Relaxed surfaces of BaBe3O4 (P-62c)

Miller indices refer to the conventional cell with roughly a = 4.7 Å, c = 9.3 Å. A slab's termination, or an adsorbate's site, needn't be the most stable one. Unless it was free, the lattice is the bulk crystal's, which may come from another functional.

A (10-14) slab (12 Ba, 36 Be and 48 O atoms), relaxed in r2SCAN with the first 37 atoms held:
96
Lattice="4.6504 0 0 0 18.5619 0 0 0 29.1382" pbc="T T F"
Be 0 7.236 12.469
O 0 1.106 12.568
O 3.876 5.745 12.569
Ba 0 10.387 12.568
O 3.876 15.026 12.569
Be 2.325 15.352 13.136
Be 0 4.581 13.235
O 1.548 4.581 13.235
Be 0 13.862 13.235
O 1.548 13.862 13.235
Be 2.325 12.372 13.335
O 3.876 3.417 13.901
O 0 8.056 13.902
O 3.876 12.698 13.901
Ba 0 17.337 13.902
Be 0 1.926 14.002
Be 2.325 3.741 14.47
O 1.551 2.25 14.57
Ba 2.325 6.891 14.569
O 1.551 11.531 14.57
O 2.325 16.172 14.569
Be 0 11.857 15.137
Be 2.325 1.086 15.236
O 3.874 1.086 15.236
Be 2.325 10.367 15.236
O 3.874 10.367 15.236
Be 0 8.877 15.335
O 2.325 4.561 15.903
O 1.551 9.203 15.902
Ba 2.325 13.842 15.903
O 1.551 18.484 15.902
Be 2.325 16.993 16.002
Be 0 0.246 16.47
Ba 0 3.396 16.57
O 3.876 8.035 16.571
O 0 12.677 16.57
O 3.876 17.316 16.571
O 2.361 18.249 8.171
Ba 0.042 17.347 8.415
O 3.981 3.536 8.877
Be 0.1 2.257 9.25
Be 2.408 0.701 9.33
O 1.645 2.275 9.302
Be 2.57 3.493 9.427
Ba 0.018 5.664 9.81
O 3.965 1.079 9.895
O 3.804 10.406 9.968
O 0.061 15.055 9.968
Be 4.585 9.167 10.248
Ba 2.389 14.003 10.409
O 2.279 4.652 10.53
O 1.487 9.221 10.527
Be 2.46 10.512 10.649
O 1.588 18.537 10.697
Be 0.041 0.25 11.11
O 3.849 8.044 11.128
Be 2.287 8.027 11.154
Be 2.367 17.349 11.245
Be 0.043 15.883 11.324
O 3.912 17.348 11.259
Ba 2.339 2.157 11.943
O 1.527 6.908 11.863
O 2.275 11.508 11.863
O 1.593 16.174 11.925
Be 2.313 5.402 12.013
Be 2.363 8.323 17.214
Be 0.02 6.853 17.269
O 1.57 6.899 17.292
O 1.536 16.183 17.337
Be 4.622 16.189 17.29
Be 2.356 5.387 17.386
O 3.907 5.645 17.791
Ba 0.045 10.246 17.85
O 3.83 15.032 17.947
O 4.615 0.955 17.963
Be 4.627 13.547 18.103
Be 2.303 15.122 18.2
O 1.614 4.509 18.563
O 2.406 9.261 18.589
O 1.53 13.867 18.602
Ba 2.357 18.533 18.687
Be 0.23 2.108 19.08
Be 0.047 4.883 19.149
Be 2.395 3.346 19.232
O 3.937 3.305 19.163
O 3.831 12.698 19.242
Be 2.288 12.715 19.328
O 1.632 2.071 19.642
O 1.486 11.553 19.926
Be 2.334 10.021 20.072
Be 4.618 11.745 20.146
Ba 2.291 6.707 20.263
O 4.639 5.795 20.369
O 3.854 10.482 20.656
O 1.582 9.131 21.176
Be 0.265 9.631 21.203
